Relaxed structures from a DFT study of an adlayer of acac on Co/Si-terminated CoSi(100)

They can include metastable forms and reference structures, such as a clean host or a free molecule. Learned potentials proposed many of the starting structures, and made any amorphous part.

A slab (C25Co48H35O10Si48), relaxed in rev-vdW-DF2 with the first 48 atoms held:
166
Lattice="12.4992 0 0 -3.1248 9.3744 0 0 0 27.5" pbc="T T F"
Co 0 2.219 6
Co 6.25 2.219 6
Co 3.125 5.344 6
Co 9.374 5.344 6
Co 0 8.469 6
Co 6.25 8.469 6
Si 0.983 0 6.055
Si 7.232 0 6.055
Si 4.107 3.125 6.055
Si 10.357 3.125 6.055
Si 0.983 6.25 6.055
Si 7.232 6.25 6.055
Si 4.687 0.58 6.874
Si 10.937 0.58 6.874
Co 2.468 1.562 6.929
Co 8.718 1.562 6.929
Si 1.562 3.704 6.874
Si 7.812 3.704 6.874
Co -0.657 4.687 6.929
Co 5.593 4.687 6.929
Si -1.562 6.829 6.874
Si 4.687 6.829 6.874
Co 2.468 7.812 6.929
Co 8.718 7.812 6.929
Co 4.687 2.468 8.21
Co 10.937 2.468 8.21
Co 1.562 5.593 8.21
Co 7.812 5.593 8.21
Co -1.562 8.718 8.21
Co 4.687 8.718 8.21
Si 0.58 1.562 8.264
Si 6.829 1.562 8.264
Si 3.704 4.687 8.264
Si 9.954 4.687 8.264
Si 0.58 7.812 8.264
Si 6.829 7.812 8.264
Co 5.344 0 9.138
Co 11.594 0 9.138
Si 3.125 0.983 9.084
Si 9.374 0.983 9.084
Co 2.219 3.125 9.138
Co 8.469 3.125 9.138
Si 0 4.107 9.084
Si 6.25 4.107 9.084
Co -0.906 6.25 9.138
Co 5.344 6.25 9.138
Si 3.125 7.232 9.084
Si 9.374 7.232 9.084
Co 0.032 2.216 10.411
Co 6.262 2.222 10.418
Co 9.39 5.349 10.412
Co 3.149 5.357 10.434
Co 0.014 8.478 10.427
Co 6.262 8.461 10.418
Si 4.111 3.126 10.491
Si 10.36 3.119 10.458
Si 7.233 6.232 10.486
Si 0.997 6.26 10.485
Si -2.142 9.366 10.501
Si 4.112 9.364 10.498
Si 10.944 0.548 11.301
Si 4.7 0.57 11.305
Co 8.726 1.546 11.323
Co 2.462 1.563 11.346
Si 1.592 3.697 11.33
Si 7.819 3.66 11.324
Co -0.638 4.665 11.261
Si -1.561 6.812 11.302
Si 4.716 6.788 11.347
Co 8.741 7.765 11.342
Co 5.594 4.653 11.358
Co 2.489 7.796 11.369
Co 10.991 2.484 12.526
Co 4.704 2.459 12.587
Co 7.83 5.53 12.56
Co 1.615 5.619 12.591
Co -1.549 8.687 12.617
Co 4.729 8.704 12.607
Si 6.838 7.757 12.741
Si 0.594 1.529 12.81
Si 6.853 1.56 12.803
Si 9.967 4.703 12.765
Si 0.596 7.796 12.804
Si 3.727 4.643 12.854
Si 0.055 4.078 13.388
Co -0.921 6.184 13.398
Co 8.48 9.281 13.401
Si 3.143 0.905 13.533
Si 9.506 0.912 13.537
Co 8.549 2.998 13.493
Co 5.412 6.093 13.53
Co 2.263 9.333 13.489
Co 2.186 3.049 13.58
Si 3.235 7.123 13.609
Si 6.371 3.924 13.696
Si 9.423 7.133 13.704
O 10.365 0.364 15.093
O 9.168 3.621 15.197
O 8.652 6.714 15.241
O 2.645 0.291 15.267
O 2.907 7.324 15.305
C 4.955 0.143 15.442
O 6.01 3.409 15.365
O 5.809 6.288 15.363
C 2.998 8.726 15.351
H -0.738 2.724 15.529
O 2.402 2.971 15.466
H 5.085 1.225 15.582
H 0.268 1.275 15.593
H 5.133 8.707 15.61
H 7.506 0.939 15.832
H 0.41 4.751 15.831
C 0.52 9.058 15.795
C 4.248 9.232 15.981
C -0.519 1.825 16.134
H 1.931 5.605 16.055
C 10.752 1.022 16.235
H -0.269 7.152 16.295
C 8.928 3.908 16.404
C 8.406 7.221 16.441
H -2.483 8.626 16.37
C 1.283 4.841 16.505
H 10.687 5.104 16.514
C 6.457 3.337 16.606
C 1.982 3.529 16.572
C 6.01 6.433 16.595
C 0.293 7.973 16.776
H -0.161 2.124 17.123
C 7.711 3.651 17.085
H 4.171 5.433 17.105
C 7.228 6.984 17.111
C 9.518 7.969 17.099
H 4.155 9.053 17.07
C 10.066 4.499 17.188
H 1.234 7.582 17.173
H 9.175 0.17 17.315
H 4.424 3.09 17.279
C 10.027 0.835 17.373
H 0.963 5.159 17.503
H -2.229 7.25 17.454
H 5.503 1.732 17.649
C 5.442 2.833 17.587
H 10.702 3.706 17.614
C 4.907 6.1 17.569
H -0.33 8.355 17.6
H 2.548 1.831 17.688
C 2.177 2.856 17.77
H 4.374 7.02 17.857
H 9.7 5.106 18.027
H 9.171 8.564 17.952
H 7.784 3.695 18.174
H 7.208 7.284 18.161
H 5.303 5.653 18.491
H 5.63 3.222 18.596
C 10.339 1.309 18.719
O 11.28 2.05 19.028
C 1.934 3.36 19.108
O 1.697 4.544 19.399
H 8.359 1.107 19.564
C 9.392 0.799 19.794
H 6.268 9.072 19.825
H 2.7 1.516 20.012
C 1.976 2.319 20.216
H 0.975 1.864 20.289
H 9.687 1.195 20.772
H 2.207 2.802 21.173

A slab (C30Co48H42O12Si48), relaxed in rev-vdW-DF2 with the first 48 atoms held:
180
Lattice="12.4992 0 0 -3.1248 9.3744 0 0 0 27.5" pbc="T T F"
Co 0 2.219 6
Co 6.25 2.219 6
Co 3.125 5.344 6
Co 9.374 5.344 6
Co 0 8.469 6
Co 6.25 8.469 6
Si 0.983 0 6.055
Si 7.232 0 6.055
Si 4.107 3.125 6.055
Si 10.357 3.125 6.055
Si 0.983 6.25 6.055
Si 7.232 6.25 6.055
Si 4.687 0.58 6.874
Si 10.937 0.58 6.874
Co 2.468 1.562 6.929
Co 8.718 1.562 6.929
Si 1.562 3.704 6.874
Si 7.812 3.704 6.874
Co -0.657 4.687 6.929
Co 5.593 4.687 6.929
Si -1.562 6.829 6.874
Si 4.687 6.829 6.874
Co 2.468 7.812 6.929
Co 8.718 7.812 6.929
Co 4.687 2.468 8.21
Co 10.937 2.468 8.21
Co 1.562 5.593 8.21
Co 7.812 5.593 8.21
Co -1.562 8.718 8.21
Co 4.687 8.718 8.21
Si 0.58 1.562 8.264
Si 6.829 1.562 8.264
Si 3.704 4.687 8.264
Si 9.954 4.687 8.264
Si 0.58 7.812 8.264
Si 6.829 7.812 8.264
Co 5.344 0 9.138
Co 11.594 0 9.138
Si 3.125 0.983 9.084
Si 9.374 0.983 9.084
Co 2.219 3.125 9.138
Co 8.469 3.125 9.138
Si 0 4.107 9.084
Si 6.25 4.107 9.084
Co -0.906 6.25 9.138
Co 5.344 6.25 9.138
Si 3.125 7.232 9.084
Si 9.374 7.232 9.084
Co 0.023 2.228 10.424
Co 6.273 2.217 10.427
Co 3.147 5.343 10.427
Co 9.397 5.343 10.431
Co 0.013 8.468 10.435
Co 6.269 8.47 10.417
Si 7.241 0 10.473
Si 4.119 3.128 10.471
Si 10.363 3.119 10.489
Si 7.247 6.246 10.476
Si 0.987 6.251 10.482
Si -2.142 9.362 10.492
Si 4.712 0.554 11.312
Si 10.956 0.565 11.296
Co 8.724 1.548 11.344
Co 2.465 1.563 11.329
Si 1.601 3.684 11.321
Si 7.843 3.686 11.317
Co -0.645 4.679 11.338
Co 5.603 4.696 11.315
Si 4.707 6.806 11.311
Co 2.455 7.817 11.336
Co 8.736 7.783 11.319
Si -1.548 6.787 11.352
Co 4.718 2.453 12.57
Co 10.955 2.465 12.6
Co 1.614 5.586 12.588
Co 7.856 5.608 12.596
Co -1.553 8.676 12.61
Co 4.698 8.692 12.561
Si 0.59 1.498 12.836
Si 6.817 1.46 12.807
Si 3.727 4.617 12.83
Si 9.954 4.643 12.836
Si 0.57 7.723 12.844
Si 6.833 7.753 12.788
Si 3.188 0.875 13.388
Si 0.112 3.982 13.409
Si 6.322 4.021 13.397
Si 3.204 7.136 13.429
Co 8.45 9.264 13.441
Si 9.457 0.865 13.515
Co 8.392 2.996 13.54
Co 2.256 2.979 13.617
Co -0.86 6.05 13.64
Co 5.327 6.106 13.594
Si 9.427 7.175 13.618
Co 2.157 9.215 13.655
O 9.004 0.374 15.183
H 9.764 4.826 15.238
H 5.756 2.25 15.327
H 2.675 0.803 15.426
H 0.372 1.968 15.443
O 8.418 2.82 15.41
C 8.174 9.204 15.428
H 2.88 5.439 15.49
O 5.526 6.129 15.479
O 9.348 7.153 15.473
O 2.636 3.122 15.575
H 6.029 4.022 15.614
O -0.561 6.119 15.562
O 2.179 9.269 15.569
H -0.043 3.67 15.674
H -0.389 8.38 15.664
H 11.627 0.828 15.782
H 3.039 7.228 15.799
C 6.772 9.203 15.906
C 6.116 3 16.047
C 8.971 8.168 16.126
C -0.174 9.356 16.126
C 0.37 2.78 16.185
C 3.225 6.208 16.199
C 10.13 4.677 16.254
C 7.547 2.756 16.371
H 10.406 3.621 16.363
C 4.396 0.059 16.491
C -1.213 5.563 16.544
C 4.677 6.048 16.473
C 1.785 3.052 16.559
H 5.441 2.983 16.912
H 9.301 4.859 16.949
H 2.313 0.131 17.005
H -0.289 2.55 17.029
H 2.605 6.15 17.098
H 6.667 7.514 17.068
C 6.355 8.569 17.142
H 5.279 8.662 17.298
O 7.436 5.735 17.646
C 9.346 8.23 17.557
O 10.216 1.953 17.66
C 7.886 2.505 17.701
H -2.105 7.921 17.682
C 4.645 0.27 17.844
C 5.067 5.826 17.79
C 1.987 3.208 17.935
C -0.924 5.693 17.91
O 1.024 7.035 18.025
H 6.901 8.999 17.992
H 9.147 9.217 17.994
H 8.758 7.448 18.075
C 9.149 2.169 18.283
C 6.385 5.609 18.312
O 3.681 8.762 18.289
H 3.763 0.568 18.41
H 7.048 2.578 18.395
O 4.313 3.079 18.497
H 1.04 3.242 18.477
H 4.253 5.815 18.513
H -1.625 5.151 18.551
C 0.106 6.41 18.587
C 2.675 9.37 18.665
C 3.13 3.317 18.797
C 9.164 1.993 19.792
C 6.468 5.239 19.78
H 8.971 0.929 20.015
H 5.932 4.293 19.953
C 5.666 0.432 20.116
H 7.519 5.143 20.082
C 0.032 6.429 20.111
H 5.456 1.512 20.166
H 10.158 2.248 20.182
C 2.827 3.748 20.229
H 8.391 2.586 20.301
H 2.929 4.845 20.292
H 5.974 6.011 20.394
H -0.611 7.269 20.428
H 1.808 3.493 20.549
H -0.401 5.508 20.526
H 1.034 6.596 20.526
H 1.689 9.288 20.584
H 6.583 0.191 20.665
H 3.56 3.303 20.915

A slab (C30Co48H42O12Si48), relaxed in rev-vdW-DF2 with the first 48 atoms held:
180
Lattice="12.4992 0 0 -3.1248 9.3744 0 0 0 27.5" pbc="T T F"
Co 0 2.219 6
Co 6.25 2.219 6
Co 3.125 5.344 6
Co 9.374 5.344 6
Co 0 8.469 6
Co 6.25 8.469 6
Si 0.983 0 6.055
Si 7.232 0 6.055
Si 4.107 3.125 6.055
Si 10.357 3.125 6.055
Si 0.983 6.25 6.055
Si 7.232 6.25 6.055
Si 4.687 0.58 6.874
Si 10.937 0.58 6.874
Co 2.468 1.562 6.929
Co 8.718 1.562 6.929
Si 1.562 3.704 6.874
Si 7.812 3.704 6.874
Co -0.657 4.687 6.929
Co 5.593 4.687 6.929
Si -1.562 6.829 6.874
Si 4.687 6.829 6.874
Co 2.468 7.812 6.929
Co 8.718 7.812 6.929
Co 4.687 2.468 8.21
Co 10.937 2.468 8.21
Co 1.562 5.593 8.21
Co 7.812 5.593 8.21
Co -1.562 8.718 8.21
Co 4.687 8.718 8.21
Si 0.58 1.562 8.264
Si 6.829 1.562 8.264
Si 3.704 4.687 8.264
Si 9.954 4.687 8.264
Si 0.58 7.812 8.264
Si 6.829 7.812 8.264
Co 5.344 0 9.138
Co 11.594 0 9.138
Si 3.125 0.983 9.084
Si 9.374 0.983 9.084
Co 2.219 3.125 9.138
Co 8.469 3.125 9.138
Si 0 4.107 9.084
Si 6.25 4.107 9.084
Co -0.906 6.25 9.138
Co 5.344 6.25 9.138
Si 3.125 7.232 9.084
Si 9.374 7.232 9.084
Co 0.014 2.215 10.41
Co 6.266 2.239 10.429
Co 3.155 5.34 10.418
Co 9.377 5.36 10.43
Co 0.009 8.474 10.407
Co 6.288 8.47 10.406
Si 4.113 3.124 10.512
Si 10.351 3.12 10.486
Si 0.983 6.216 10.484
Si 7.239 6.247 10.524
Si -2.141 9.365 10.49
Si 4.111 9.366 10.465
Si 10.967 0.535 11.323
Si 4.707 0.585 11.292
Co 2.498 1.517 11.323
Co 8.726 1.51 11.338
Si 1.576 3.654 11.323
Si 7.805 3.712 11.314
Co -0.637 4.639 11.316
Si -1.571 6.831 11.303
Si 4.741 6.778 11.314
Co 2.487 7.748 11.312
Co 5.6 4.673 11.374
Co 8.73 7.797 11.361
Co 10.968 2.448 12.549
Co 4.736 8.675 12.504
Co 4.717 2.493 12.635
Co 1.608 5.543 12.568
Co -1.511 8.753 12.601
Si 0.555 1.523 12.745
Co 7.832 5.606 12.66
Si 0.59 7.86 12.691
Si 6.837 1.616 12.805
Si 9.979 4.787 12.76
Si 6.851 7.756 12.845
Si 3.709 4.612 12.855
Co 8.559 3.102 13.318
Co -0.813 6.225 13.331
Co 2.287 9.334 13.316
Co 2.181 2.962 13.436
Si 3.238 7.117 13.419
Si 9.476 0.871 13.496
Co 8.473 9.267 13.549
Si 0.051 4.039 13.642
Co 5.301 6.152 13.595
Si 3.307 0.869 13.665
Si 6.439 4.028 13.799
Si 9.711 7.304 13.878
O 2.619 7.754 14.89
O 8.73 0.74 15.03
H 9.936 2.901 15.033
H 2.158 2.989 15.203
H 7.862 5.768 15.224
H 0.27 6.455 15.156
H 9.654 4.631 15.3
O 3.357 0.532 15.384
H 0.899 1.629 15.415
H 4.189 2.829 15.43
O -0.197 4.061 15.384
H 4.146 4.572 15.413
O 11.71 0.292 15.455
O 6.625 3.694 15.564
O 5.157 6.659 15.572
O 10.011 7.161 15.618
C 9.953 3.702 15.805
C 1.72 2.182 15.885
C 2.157 6.983 15.928
H 7.299 7.282 15.897
C 4.315 3.711 16.073
C 0.702 6.89 16.09
C 7.844 6.361 16.151
H 0.253 7.879 16.212
C 8.79 0.6 16.337
C 2.781 1.259 16.348
C -1.152 3.865 16.292
C 5.713 3.68 16.536
H 3.711 9.176 16.542
H 9.238 3.49 16.604
C 4.492 6.683 16.648
C 9.205 6.706 16.589
C 11.292 0.379 16.651
H 6.928 1.539 16.684
H 1.342 2.823 16.682
C 3.079 6.452 16.765
H 3.586 3.722 16.885
H 7.292 5.809 16.913
H 0.434 6.246 16.929
C 7.448 0.613 16.959
C 9.94 0.463 17.076
H -2.373 9.299 17.446
C 12.322 0.421 17.743
C 3.088 1.202 17.677
C -0.947 3.83 17.659
H 2.711 6.001 17.687
H 6.107 7.518 17.832
C 5.938 3.576 17.895
C 9.512 6.557 17.918
O 1.806 9.072 17.859
H 7.48 0.52 18.049
H 0.041 1.477 17.969
C 5.187 6.941 17.965
O 1.37 4.299 18.057
H 9.79 0.463 18.157
H 10.636 3.629 18.215
H 2.493 1.875 18.299
O 8.291 3.411 18.313
O -0.94 7.702 18.333
C 4.084 0.417 18.389
H 5.445 5.971 18.42
H 5.004 3.557 18.463
C 0.234 4.007 18.474
H 8.724 6.048 18.477
H 4.501 7.464 18.645
C 7.12 3.457 18.717
C -1.874 6.996 18.726
H 8.807 9.339 18.662
C 4.027 0.546 19.903
C 0.064 3.763 19.967
H 3.946 1.598 20.22
H 0.657 2.875 20.239
C 6.852 3.354 20.213
C -1.968 6.628 20.203
H 3.129 0.018 20.26
H 4.915 0.081 20.35
H -0.977 3.6 20.271
H 6.476 2.344 20.446
H 10.116 5.621 20.356
H 6.084 4.068 20.545
H 0.487 4.614 20.52
H -0.98 6.711 20.67
H 9.852 7.341 20.701
H 7.785 3.519 20.765

A slab (C30Co48H42O12Si48), relaxed in rev-vdW-DF2 with the first 48 atoms held:
180
Lattice="12.4992 0 0 -3.1248 9.3744 0 0 0 27.5" pbc="T T F"
Co 0 2.219 6
Co 6.25 2.219 6
Co 3.125 5.344 6
Co 9.374 5.344 6
Co 0 8.469 6
Co 6.25 8.469 6
Si 0.983 0 6.055
Si 7.232 0 6.055
Si 4.107 3.125 6.055
Si 10.357 3.125 6.055
Si 0.983 6.25 6.055
Si 7.232 6.25 6.055
Si 4.687 0.58 6.874
Si 10.937 0.58 6.874
Co 2.468 1.562 6.929
Co 8.718 1.562 6.929
Si 1.562 3.704 6.874
Si 7.812 3.704 6.874
Co -0.657 4.687 6.929
Co 5.593 4.687 6.929
Si -1.562 6.829 6.874
Si 4.687 6.829 6.874
Co 2.468 7.812 6.929
Co 8.718 7.812 6.929
Co 4.687 2.468 8.21
Co 10.937 2.468 8.21
Co 1.562 5.593 8.21
Co 7.812 5.593 8.21
Co -1.562 8.718 8.21
Co 4.687 8.718 8.21
Si 0.58 1.562 8.264
Si 6.829 1.562 8.264
Si 3.704 4.687 8.264
Si 9.954 4.687 8.264
Si 0.58 7.812 8.264
Si 6.829 7.812 8.264
Co 5.344 0 9.138
Co 11.594 0 9.138
Si 3.125 0.983 9.084
Si 9.374 0.983 9.084
Co 2.219 3.125 9.138
Co 8.469 3.125 9.138
Si 0 4.107 9.084
Si 6.25 4.107 9.084
Co -0.906 6.25 9.138
Co 5.344 6.25 9.138
Si 3.125 7.232 9.084
Si 9.374 7.232 9.084
Co 0.006 2.216 10.414
Co 6.279 2.23 10.425
Co 9.395 5.345 10.429
Co 3.147 5.352 10.42
Co 0.02 8.458 10.424
Co 6.264 8.472 10.419
Si 7.242 0.011 10.475
Si 4.115 3.137 10.471
Si 10.358 3.117 10.498
Si 0.984 6.228 10.495
Si 7.248 6.252 10.483
Si -2.142 9.35 10.477
Si 4.712 0.557 11.309
Si 10.936 0.558 11.307
Co 2.476 1.534 11.301
Si 1.575 3.655 11.318
Si 7.839 3.701 11.327
Co 5.596 4.712 11.323
Si -1.538 6.773 11.348
Si 4.703 6.818 11.32
Co 2.465 7.812 11.329
Co 8.729 7.785 11.333
Co 8.713 1.565 11.357
Co -0.642 4.644 11.35
Co 10.939 2.446 12.608
Co 4.739 2.471 12.556
Co 1.598 5.519 12.588
Co 7.866 5.62 12.604
Co -1.538 8.691 12.579
Co 4.701 8.714 12.571
Si 0.561 1.498 12.784
Si 6.833 1.498 12.818
Si 3.733 4.634 12.836
Si 9.964 4.644 12.838
Si 0.596 7.718 12.804
Si 6.812 7.755 12.81
Si 3.194 0.877 13.398
Si 6.311 4.055 13.407
Si 3.186 7.163 13.421
Co 2.302 2.941 13.499
Co -0.83 6.053 13.548
Co 8.416 9.256 13.452
Si 9.418 0.879 13.584
Co 8.382 3.039 13.576
Si 0.059 3.897 13.642
Co 5.328 6.142 13.629
Si 9.505 7.196 13.618
Co 2.172 9.274 13.594
H 11.748 0.506 15.006
H -0.126 8.571 15.226
O 9.053 0.521 15.283
O 0.312 3.501 15.299
C 1.718 3.614 15.308
H 9.804 4.952 15.256
O 8.47 2.966 15.44
H 1.758 5.742 15.4
O -0.483 6.088 15.436
O 9.521 7.182 15.404
O 5.381 0.366 15.496
C 2.472 2.421 15.514
C 8.054 8.975 15.47
H 5.864 2.414 15.648
O 5.602 6.196 15.55
H 3.336 4.919 15.715
H 3.002 7.197 15.656
O 1.201 0.426 15.849
H 3.483 2.599 15.903
H 6.084 4.207 15.911
C 2.25 4.88 15.859
H 4.227 8.444 15.886
H 0.989 7.464 16.036
C 6.807 9.303 16.038
C 8.903 8.027 16.144
H 10.55 3.681 16.239
C 10.244 4.735 16.228
C 0.424 8.393 16.156
C 1.697 1.432 16.325
C 6.256 3.192 16.321
C 3.787 7.553 16.346
C 4.562 0.047 16.454
C 7.724 2.987 16.494
C -1.059 5.566 16.47
C 4.831 6.521 16.55
H 2.041 4.936 16.94
H 9.475 4.874 16.996
H -0.288 8.228 16.968
H 5.708 3.127 17.269
H 3.288 7.825 17.279
C 6.383 8.935 17.405
O 10.536 2.206 17.631
H 6.48 7.855 17.56
C 9.137 7.886 17.598
H 5.358 9.261 17.593
H -2.325 7.549 17.742
C 4.587 0.485 17.789
C 1.447 1.848 17.753
H 0.456 2.343 17.76
C 8.235 2.875 17.794
C -0.693 5.669 17.829
C 4.954 6.018 17.849
O 7.266 5.53 18.017
H 8.49 7.084 17.997
H 10.17 0.049 18.129
H 2.204 2.551 18.126
H 8.95 8.823 18.131
O 1.497 6.616 18.177
H 3.668 0.242 18.326
C 9.547 2.56 18.301
O 6.874 0.714 18.372
H 1.386 0.967 18.404
H -1.449 5.196 18.461
C 6.118 5.511 18.508
H 4.098 6.242 18.494
H 7.499 3.049 18.571
C 0.423 6.146 18.598
C 5.668 0.806 18.665
C 9.666 2.634 19.814
C 5.927 5.059 19.949
C 5.29 1.138 20.104
H 10.711 2.496 20.115
H 4.997 4.484 20.079
C 0.264 5.985 20.111
H 4.278 1.557 20.196
H 9.291 3.597 20.195
H 9.045 1.84 20.264
H 6.79 4.465 20.276
H 0.597 4.975 20.402
H -0.776 6.101 20.448
H 6.024 1.841 20.521
H 5.856 5.946 20.6
H 0.91 6.712 20.62
H 5.337 0.215 20.704

A slab (C30Co48H42O12Si48), relaxed in rev-vdW-DF2 with the first 48 atoms held:
180
Lattice="12.4992 0 0 -3.1248 9.3744 0 0 0 27.5" pbc="T T F"
Co 0 2.219 6
Co 6.25 2.219 6
Co 3.125 5.344 6
Co 9.374 5.344 6
Co 0 8.469 6
Co 6.25 8.469 6
Si 0.983 0 6.055
Si 7.232 0 6.055
Si 4.107 3.125 6.055
Si 10.357 3.125 6.055
Si 0.983 6.25 6.055
Si 7.232 6.25 6.055
Si 4.687 0.58 6.874
Si 10.937 0.58 6.874
Co 2.468 1.562 6.929
Co 8.718 1.562 6.929
Si 1.562 3.704 6.874
Si 7.812 3.704 6.874
Co -0.657 4.687 6.929
Co 5.593 4.687 6.929
Si -1.562 6.829 6.874
Si 4.687 6.829 6.874
Co 2.468 7.812 6.929
Co 8.718 7.812 6.929
Co 4.687 2.468 8.21
Co 10.937 2.468 8.21
Co 1.562 5.593 8.21
Co 7.812 5.593 8.21
Co -1.562 8.718 8.21
Co 4.687 8.718 8.21
Si 0.58 1.562 8.264
Si 6.829 1.562 8.264
Si 3.704 4.687 8.264
Si 9.954 4.687 8.264
Si 0.58 7.812 8.264
Si 6.829 7.812 8.264
Co 5.344 0 9.138
Co 11.594 0 9.138
Si 3.125 0.983 9.084
Si 9.374 0.983 9.084
Co 2.219 3.125 9.138
Co 8.469 3.125 9.138
Si 0 4.107 9.084
Si 6.25 4.107 9.084
Co -0.906 6.25 9.138
Co 5.344 6.25 9.138
Si 3.125 7.232 9.084
Si 9.374 7.232 9.084
Co 0.005 2.211 10.419
Co 6.244 2.235 10.418
Co 3.13 5.341 10.431
Co 9.4 5.352 10.412
Co 0.027 8.462 10.42
Co 6.261 8.463 10.398
Si 4.094 3.13 10.526
Si 10.359 3.108 10.505
Si 0.987 6.228 10.521
Si 7.242 6.229 10.493
Si -2.133 9.362 10.494
Si 4.096 9.363 10.482
Si 10.944 0.524 11.304
Si 4.691 0.57 11.309
Co 2.491 1.505 11.324
Co 8.697 1.52 11.296
Si 1.527 3.682 11.331
Si 7.81 3.72 11.287
Co -0.62 4.647 11.301
Co 5.629 4.665 11.339
Si -1.524 6.807 11.307
Si 4.676 6.793 11.311
Co 2.487 7.775 11.333
Co 8.757 7.772 11.306
Co 10.895 2.329 12.575
Co 4.712 2.47 12.627
Co 7.923 5.645 12.626
Co -1.502 8.716 12.598
Co 4.714 8.701 12.559
Si 10.042 4.704 12.732
Co 1.678 5.609 12.652
Si 6.818 7.794 12.651
Si 0.565 1.534 12.767
Si 6.842 1.642 12.752
Si 3.786 4.686 12.846
Si 0.633 7.854 12.803
Co 2.235 3.064 13.349
Co 8.513 3.126 13.311
Co -0.739 6.179 13.386
Co 5.412 6.202 13.426
Co 2.288 9.339 13.384
Co 8.391 9.224 13.467
Si 9.318 0.911 13.632
Si 9.617 7.123 13.628
Si 3.25 0.939 13.697
Si 3.235 7.146 13.723
Si 6.488 4.153 13.788
Si 0.618 4.362 14.253
O -0.909 3.612 14.801
H 9.187 3.083 15.149
H 5.936 6.162 15.149
O 7.94 8.391 15.099
H 3.326 9.352 15.081
H 4.169 3.212 15.219
H -2.346 9.319 15.237
O 9.034 0.779 15.341
O 10.18 6.942 15.331
H 0.455 1.663 15.382
H 6.482 1.744 15.357
H 5.388 7.911 15.351
H 1.096 8.546 15.377
O 3.125 1.063 15.489
H 0.445 6.921 15.508
O 3.162 6.898 15.507
O 6.624 4.018 15.555
C 6.652 0.778 15.845
C 6.006 7.122 15.765
O 1.238 4.499 15.941
H 3.955 4.822 15.943
C 7.43 7.504 15.859
C 0.785 0.78 15.95
C 11.082 3.522 16.007
C 9.62 3.456 16.097
C 4.304 3.795 16.144
C 0.979 7.704 16.075
C 8.077 0.68 16.265
H 9.21 4.464 16.274
C 2.176 0.958 16.418
C 5.733 3.819 16.546
C 2.325 7.25 16.485
C 9.645 6.813 16.553
H 5.952 0.671 16.678
H 5.589 6.773 16.724
H 0.069 0.593 16.755
C 8.297 6.904 16.803
H 9.288 2.832 16.928
H 3.68 3.349 16.922
H 0.371 8.037 16.919
C -0.608 3.602 17.136
C 0.684 4.094 17.066
H -0.968 6.105 17.314
C 8.363 0.479 17.592
H 7.904 6.492 17.732
C -1.891 6.571 17.667
O 10.707 0.873 17.751
C 2.377 0.997 17.786
C 2.598 7.266 17.837
C 6.039 3.617 17.866
H -1.048 3.374 18.104
H 2.527 4.398 18.15
H -1.633 7.546 18.118
H 7.488 0.309 18.224
C 9.661 0.431 18.245
O 4.721 0.844 18.237
H 1.435 0.977 18.34
C 1.452 4.302 18.33
O 4.738 6.29 18.343
H 5.16 3.339 18.447
O 8.276 4.299 18.423
H 10.137 5.947 18.44
H 1.765 7.68 18.407
C 3.556 1.018 18.621
C 7.226 3.7 18.693
C 3.699 6.872 18.685
H 1.109 5.241 18.797
H 1.246 3.482 19.031
H 6.395 8.079 19.514
C 6.555 9.165 19.621
H 6.59 2.046 19.957
C 3.308 1.274 20.104
C 7.077 3.029 20.052
H 7.525 9.345 20.101
C 3.476 7.184 20.162
H 8.866 0.176 20.254
H 3.382 2.359 20.292
H 3.202 8.242 20.301
H 2.314 0.945 20.438
H 8.062 2.934 20.526
H 2.637 6.583 20.551
H 4.088 0.782 20.699
H 6.434 3.654 20.695
H 4.38 6.948 20.734
